Relaxed structures: Pm-3m Ni3Si(100) on P21/c Ag2SiS3(001)

4 cells of Ni3Si(100) on 1 of Ag2SiS3(001), with [001] along [100]; the film is strained by −4.4% and −4.8% in the plane and +4.3% along its normal. The learned potential PET-MAD placed the film on the substrate, for up to three pairs of terminations. DFT then relaxed up to 6 Å on each side of the interface, with the rest of the substrate held and the rest of the film rigid, and the same atoms of each slab alone.

The interface (16 Ag, 48 Ni, 24 S and 24 Si atoms), relaxed in r2SCAN+rVV10:
112
Lattice="6.5875 0 0 0 6.6115 0 0 0 50.4" pbc="T T F"
Ag 1.052 6.537 7.507
S 6.018 1.668 7.584
S 2.569 4.672 7.727
Ag 0.326 3.821 8.515
S 3.085 1.165 9.289
Si 5.247 1.034 9.424
Si 3.2 5.605 9.494
S 5.347 5.491 9.737
Ag 1.731 2.574 10.879
S 5.893 2.005 11.174
S 2.252 4.991 11.268
Ag 0.806 0.223 12.397
Ag 4.195 3.529 12.366
S 2.739 1.676 13.493
S 5.68 5.317 13.545
Ag 3.27 5.88 14.025
S 6.185 2.176 14.986
Si 1.756 2.28 15.245
Si 6.295 4.332 15.282
S 1.866 4.436 15.542
Ag 4.781 0.731 16.502
S 2.371 1.294 16.982
S 5.312 4.935 17.034
Ag 0.658 6.388 18.13
Ag 3.855 3.083 18.161
S 5.789 1.629 19.258
S 2.142 4.6 19.31
Ag 6.32 4.037 19.789
S 2.647 1.13 20.75
Si 4.806 1.026 21.009
Si 2.757 5.585 21.047
S 4.916 5.482 21.306
Ag 1.243 2.574 22.267
S 5.421 2.011 22.746
S 1.774 4.982 22.798
Ag 0.318 0.223 23.926
Ag 3.708 3.529 23.895
S 2.235 1.758 24.7
S 5.035 5.281 25.343
Ag 2.7 6.06 25.456
S 6.103 2.077 26.545
Si 1.715 2.549 26.592
Si 5.853 4.188 26.924
S 1.319 4.734 26.999
Ag 3.357 2.553 28.309
Ag 5.374 0.651 28.5
S 5.245 4.173 29.162
S 1.762 0.668 29.281
Ni 3.526 0.491 30.513
Ni 4.885 2.421 30.537
Ni 3.481 4.339 30.528
Ni 2.108 2.413 30.62
Ni 0.254 3.801 30.59
Ni 5.423 5.745 30.595
Ni 0.185 1.027 30.671
Ni 1.591 5.687 30.665
Si 3.496 5.72 32.335
Ni 5.109 0.789 32.428
Si 0.207 2.432 32.406
Si 3.522 2.458 32.375
Ni 1.855 4.065 32.434
Ni 5.157 4.091 32.446
Si 0.204 5.762 32.418
Ni 1.898 0.791 32.474
Ni 2.164 5.747 34.245
Ni 4.837 5.753 34.241
Ni 0.205 0.494 34.255
Ni 3.504 1.098 34.268
Ni 1.558 2.444 34.267
Ni 5.448 2.445 34.254
Ni 3.503 3.796 34.254
Ni 0.21 4.399 34.261
Ni 1.855 0.793 36.098
Ni 5.149 0.793 36.098
Si 0.209 2.446 36.098
Si 3.502 2.446 36.098
Ni 1.855 4.099 36.098
Ni 5.149 4.099 36.098
Si 0.209 5.752 36.098
Si 3.502 5.752 36.098
Ni 0.209 0.793 37.9
Ni 3.502 0.793 37.9
Ni 1.855 2.446 37.9
Ni 5.149 2.446 37.9
Ni 0.209 4.099 37.9
Ni 3.502 4.099 37.9
Ni 1.855 5.752 37.9
Ni 5.149 5.752 37.9
Ni 1.856 0.794 39.693
Ni 5.149 0.794 39.693
Si 0.21 2.447 39.69
Si 3.504 2.447 39.69
Ni 1.856 4.099 39.693
Ni 5.149 4.099 39.693
Si 0.21 5.753 39.69
Si 3.504 5.753 39.69
Ni 0.208 0.794 41.498
Ni 3.502 0.794 41.498
Ni 1.854 2.448 41.497
Ni 5.148 2.448 41.497
Ni 0.208 4.1 41.498
Ni 3.502 4.1 41.498
Ni 1.854 5.754 41.497
Ni 5.148 5.754 41.497
Si 0.209 2.447 43.196
Si 3.503 2.447 43.196
Si 0.209 5.753 43.196
Si 3.503 5.753 43.196
Ni 1.855 0.794 43.348
Ni 5.148 0.794 43.348
Ni 1.855 4.1 43.348
Ni 5.148 4.1 43.348

The strained slab of Pm-3m Ni3Si(100) alone (48 Ni and 16 Si atoms), relaxed in r2SCAN+rVV10:
64
Lattice="6.5875 0 0 0 6.6115 0 0 0 25.92" pbc="T T F"
Ni 0.173 0.596 6.582
Ni 3.467 1.472 6.582
Ni 1.383 2.686 6.587
Ni 5.551 2.687 6.587
Ni 3.467 3.901 6.582
Ni 0.173 4.778 6.582
Ni 2.257 5.993 6.587
Ni 4.676 5.992 6.587
Ni 1.82 1.034 8.351
Ni 5.114 1.034 8.351
Ni 1.82 4.34 8.351
Ni 5.114 4.34 8.351
Si 0.173 2.687 8.501
Si 3.467 2.687 8.494
Si 0.173 5.992 8.494
Si 3.467 5.992 8.501
Ni 3.467 0.993 10.217
Ni 0.173 1.074 10.217
Ni 1.861 2.687 10.218
Ni 5.072 2.687 10.218
Ni 0.173 4.299 10.217
Ni 3.467 4.38 10.217
Ni 1.779 5.992 10.218
Ni 5.155 5.992 10.218
Ni 1.82 1.034 12.035
Ni 5.114 1.034 12.035
Si 0.173 2.686 12.035
Si 3.467 2.686 12.035
Ni 1.82 4.339 12.035
Ni 5.114 4.339 12.035
Si 0.173 5.992 12.035
Si 3.467 5.992 12.035
Ni 0.173 1.034 13.838
Ni 3.467 1.034 13.838
Ni 1.82 2.686 13.838
Ni 5.114 2.686 13.838
Ni 0.173 4.339 13.838
Ni 3.467 4.339 13.838
Ni 1.82 5.992 13.838
Ni 5.114 5.992 13.838
Ni 1.82 1.034 15.631
Ni 5.114 1.034 15.631
Si 0.175 2.687 15.628
Si 3.468 2.687 15.628
Ni 1.82 4.34 15.631
Ni 5.114 4.34 15.631
Si 0.175 5.993 15.628
Si 3.468 5.993 15.628
Ni 0.172 1.034 17.436
Ni 3.466 1.034 17.436
Ni 1.819 2.688 17.434
Ni 5.113 2.688 17.434
Ni 0.172 4.34 17.436
Ni 3.466 4.34 17.436
Ni 1.819 5.994 17.434
Ni 5.113 5.994 17.434
Si 0.174 2.688 19.134
Si 3.467 2.688 19.134
Si 0.174 5.993 19.134
Si 3.467 5.993 19.134
Ni 1.819 1.034 19.285
Ni 5.113 1.034 19.285
Ni 1.819 4.34 19.285
Ni 5.113 4.34 19.285

The interface (16 Ag, 48 Ni, 24 S and 24 Si atoms), relaxed in r2SCAN+rVV10:
112
Lattice="6.5875 0 0 0 6.6115 0 0 0 50.4" pbc="T T F"
Ag 4.303 3.221 7.462
S 6.163 1.689 7.622
S 2.569 4.848 7.596
Ag 0.416 3.919 8.464
S 3.099 1.187 9.253
Si 5.276 1.073 9.42
Si 3.235 5.642 9.415
S 5.388 5.536 9.69
Ag 1.721 2.577 10.837
S 5.896 2.011 11.191
S 2.267 4.996 11.171
Ag 4.195 3.529 12.329
Ag 0.806 0.223 12.36
S 2.739 1.676 13.456
S 5.68 5.317 13.508
Ag 3.27 5.88 13.988
S 6.185 2.176 14.948
Si 1.756 2.28 15.208
Si 6.295 4.332 15.245
S 1.866 4.436 15.505
Ag 4.781 0.731 16.465
S 2.371 1.294 16.945
S 5.312 4.935 16.997
Ag 3.855 3.083 18.124
Ag 0.658 6.388 18.093
S 5.789 1.629 19.221
S 2.142 4.6 19.272
Ag 6.32 4.037 19.752
S 2.647 1.13 20.713
Si 4.806 1.026 20.972
Si 2.757 5.585 21.01
S 4.916 5.482 21.269
Ag 1.243 2.574 22.23
S 5.421 2.011 22.709
S 1.774 4.982 22.761
Ag 0.318 0.223 23.889
Ag 3.708 3.529 23.858
S 5.149 5.375 25.033
S 2.316 1.67 25.067
Ag 2.753 5.874 25.41
S 5.703 2.258 26.258
Si 1.246 2.321 26.749
Si 5.755 4.396 26.792
S 1.421 4.466 26.913
Ag 0.032 6.42 28.006
Ag 4.452 1.469 28.238
S 1.575 1.589 28.836
S 4.639 4.625 28.834
Ni 6.369 1.81 30.195
Ni 6.385 4.377 30.218
Ni 5.087 6.377 30.183
Ni 3.085 1.069 30.302
Ni 1.79 3.137 30.314
Ni 4.355 3.075 30.308
Ni 3.036 5.121 30.283
Ni 1.075 6.396 30.349
Ni 4.736 1.399 32.047
Ni 1.404 1.451 32.097
Si 6.34 3.083 32.114
Ni 1.401 4.716 32.072
Ni 4.715 4.762 32.07
Si 3.075 3.08 32.184
Si 3.038 6.387 32.167
Si 6.354 6.384 32.158
Ni 6.351 1.342 33.914
Ni 3.064 1.517 33.909
Ni 1.32 3.086 33.917
Ni 4.801 3.081 33.892
Ni 3.059 4.648 33.912
Ni 6.351 4.822 33.914
Ni 1.497 6.387 33.915
Ni 4.617 6.389 33.913
Ni 1.412 1.429 35.726
Ni 4.705 1.429 35.726
Si 3.058 3.082 35.726
Si 6.352 3.082 35.726
Ni 1.412 4.734 35.726
Ni 4.705 4.734 35.726
Si 3.058 6.387 35.726
Si 6.352 6.387 35.726
Ni 3.058 1.429 37.529
Ni 6.352 1.429 37.529
Ni 1.412 3.082 37.529
Ni 4.705 3.082 37.529
Ni 3.058 4.734 37.529
Ni 6.352 4.734 37.529
Ni 1.412 6.387 37.529
Ni 4.705 6.387 37.529
Ni 1.412 1.429 39.322
Ni 4.706 1.429 39.322
Si 3.06 3.083 39.319
Si 6.354 3.083 39.319
Ni 1.412 4.735 39.322
Ni 4.706 4.735 39.322
Si 3.06 6.388 39.319
Si 6.354 6.388 39.319
Ni 3.058 1.43 41.127
Ni 6.352 1.43 41.127
Ni 1.411 3.083 41.125
Ni 4.704 3.083 41.125
Ni 3.058 4.736 41.127
Ni 6.352 4.736 41.127
Ni 1.411 6.389 41.125
Ni 4.704 6.389 41.125
Si 3.059 3.083 42.825
Si 6.353 3.083 42.825
Si 3.059 6.388 42.825
Si 6.353 6.388 42.825
Ni 1.411 1.429 42.976
Ni 4.704 1.429 42.976
Ni 1.411 4.735 42.976
Ni 4.704 4.735 42.976

The interface (16 Ag, 48 Ni, 24 S and 24 Si atoms), relaxed in r2SCAN+rVV10:
112
Lattice="6.5875 0 0 0 6.6115 0 0 0 50.4" pbc="T T F"
Ag 1.052 6.537 7.142
S 6.018 1.668 7.218
S 2.569 4.672 7.361
Ag 0.326 3.821 8.149
S 3.085 1.165 8.923
Si 5.247 1.034 9.058
Si 3.2 5.605 9.129
S 5.347 5.491 9.371
Ag 1.731 2.574 10.513
S 5.893 2.005 10.808
S 2.252 4.991 10.902
Ag 0.806 0.223 12.031
Ag 4.195 3.529 12
S 2.739 1.676 13.128
S 5.68 5.317 13.179
Ag 3.27 5.88 13.659
S 6.185 2.176 14.62
Si 1.756 2.28 14.879
Si 6.295 4.332 14.917
S 1.866 4.436 15.176
Ag 4.781 0.731 16.137
S 2.371 1.294 16.616
S 5.312 4.935 16.668
Ag 3.855 3.083 17.796
Ag 0.658 6.388 17.765
S 5.789 1.629 18.892
S 2.142 4.6 18.944
Ag 6.32 4.037 19.424
S 2.647 1.13 20.384
Si 4.806 1.026 20.643
Si 2.757 5.585 20.681
S 4.916 5.482 20.94
Ag 1.243 2.574 21.901
S 5.421 2.011 22.381
S 1.774 4.982 22.432
Ag 3.708 3.529 23.529
Ag 0.318 0.223 23.56
S 2.21 1.692 24.587
S 5.28 5.269 24.728
Ag 2.94 5.986 25.097
Si 1.338 2.285 26.398
S 5.744 2.258 26.357
Si 5.918 4.426 26.535
S 1.52 4.471 26.561
S 2.128 1.217 28.009
S 5.03 5.263 28.233
Ag 4.726 1.324 28.496
Ag 2.713 3.919 28.742
Ni 2.19 1.755 30.391
Ni 5.692 5.059 30.483
Ni 5.678 2.163 30.741
Si 0.504 0.319 30.831
Si 4.091 0.407 30.841
Si 0.857 3.658 30.796
Ni 2.305 5.474 30.752
Si 3.892 3.643 30.909
Ni 5.621 0.374 32.546
Ni 0.699 2.033 32.533
Ni 3.945 2.013 32.524
Ni 0.649 5.316 32.541
Ni 3.992 5.347 32.507
Ni 2.31 0.379 32.56
Ni 2.328 3.677 32.555
Ni 5.613 3.676 32.596
Ni 5.612 1.991 34.346
Ni 2.325 5.307 34.339
Si 0.707 0.374 34.387
Si 3.936 0.369 34.396
Ni 2.327 2.051 34.358
Si 0.646 3.675 34.395
Si 4.001 3.684 34.395
Ni 5.613 5.366 34.359
Ni 2.322 0.375 36.169
Ni 5.615 0.375 36.169
Ni 0.675 2.028 36.169
Ni 3.969 2.028 36.169
Ni 2.322 3.681 36.169
Ni 5.615 3.681 36.169
Ni 0.675 5.334 36.169
Ni 3.969 5.334 36.169
Si 0.675 0.375 37.971
Si 3.969 0.375 37.971
Ni 2.322 2.028 37.971
Ni 5.615 2.028 37.971
Si 0.675 3.681 37.971
Si 3.969 3.681 37.971
Ni 2.322 5.334 37.971
Ni 5.615 5.334 37.971
Ni 2.321 0.376 39.76
Ni 5.615 0.376 39.76
Ni 0.674 2.029 39.76
Ni 3.968 2.029 39.76
Ni 2.321 3.682 39.76
Ni 5.615 3.682 39.76
Ni 0.674 5.334 39.76
Ni 3.968 5.334 39.76
Ni 2.32 2.029 41.542
Ni 5.614 2.029 41.542
Ni 2.32 5.335 41.542
Ni 5.614 5.335 41.542
Si 0.676 0.377 41.58
Si 3.969 0.377 41.58
Si 0.676 3.683 41.58
Si 3.969 3.683 41.58
Ni 2.32 0.377 43.284
Ni 5.614 0.377 43.284
Ni 0.673 2.029 43.287
Ni 3.967 2.029 43.287
Ni 2.32 3.683 43.284
Ni 5.614 3.683 43.284
Ni 0.673 5.335 43.287
Ni 3.967 5.335 43.287

The strained slab of Pm-3m Ni3Si(100) alone (48 Ni and 16 Si atoms), relaxed in r2SCAN+rVV10:
64
Lattice="6.5875 0 0 0 6.6115 0 0 0 25.6" pbc="T T F"
Ni 2.175 1.915 6.47
Ni 5.782 2.197 6.47
Ni 5.469 5.221 6.469
Ni 2.488 5.503 6.47
Si 0.569 0.282 6.572
Si 4.091 0.528 6.571
Si 3.863 3.588 6.572
Si 0.797 3.834 6.571
Ni 5.613 0.4 8.295
Ni 3.981 2.067 8.288
Ni 2.32 3.705 8.295
Ni 0.688 5.373 8.289
Ni 2.349 0.401 8.387
Ni 0.687 2.038 8.395
Ni 5.643 3.706 8.386
Ni 3.981 5.344 8.394
Si 0.721 0.437 10.191
Si 3.949 0.361 10.192
Ni 5.578 2.009 10.151
Ni 2.385 2.096 10.151
Si 0.655 3.667 10.192
Si 4.015 3.743 10.191
Ni 2.284 5.314 10.151
Ni 5.678 5.401 10.151
Ni 2.335 0.399 11.973
Ni 5.628 0.399 11.973
Ni 0.688 2.052 11.973
Ni 3.982 2.052 11.973
Ni 2.335 3.705 11.973
Ni 5.628 3.705 11.973
Ni 0.688 5.358 11.973
Ni 3.982 5.358 11.973
Si 0.688 0.399 13.776
Si 3.982 0.399 13.776
Ni 2.335 2.052 13.776
Ni 5.628 2.052 13.776
Si 0.688 3.705 13.776
Si 3.982 3.705 13.776
Ni 2.335 5.358 13.776
Ni 5.628 5.358 13.776
Ni 2.334 0.4 15.565
Ni 5.628 0.4 15.565
Ni 0.687 2.053 15.564
Ni 3.981 2.053 15.564
Ni 2.334 3.706 15.565
Ni 5.628 3.706 15.565
Ni 0.687 5.358 15.564
Ni 3.981 5.358 15.564
Ni 2.333 2.053 17.347
Ni 5.627 2.053 17.347
Ni 2.333 5.359 17.347
Ni 5.627 5.359 17.347
Si 0.689 0.401 17.385
Si 3.982 0.401 17.385
Si 0.689 3.707 17.385
Si 3.982 3.707 17.385
Ni 2.333 0.401 19.089
Ni 5.627 0.401 19.089
Ni 0.686 2.054 19.091
Ni 3.98 2.054 19.091
Ni 2.333 3.707 19.089
Ni 5.627 3.707 19.089
Ni 0.686 5.359 19.091
Ni 3.98 5.359 19.091
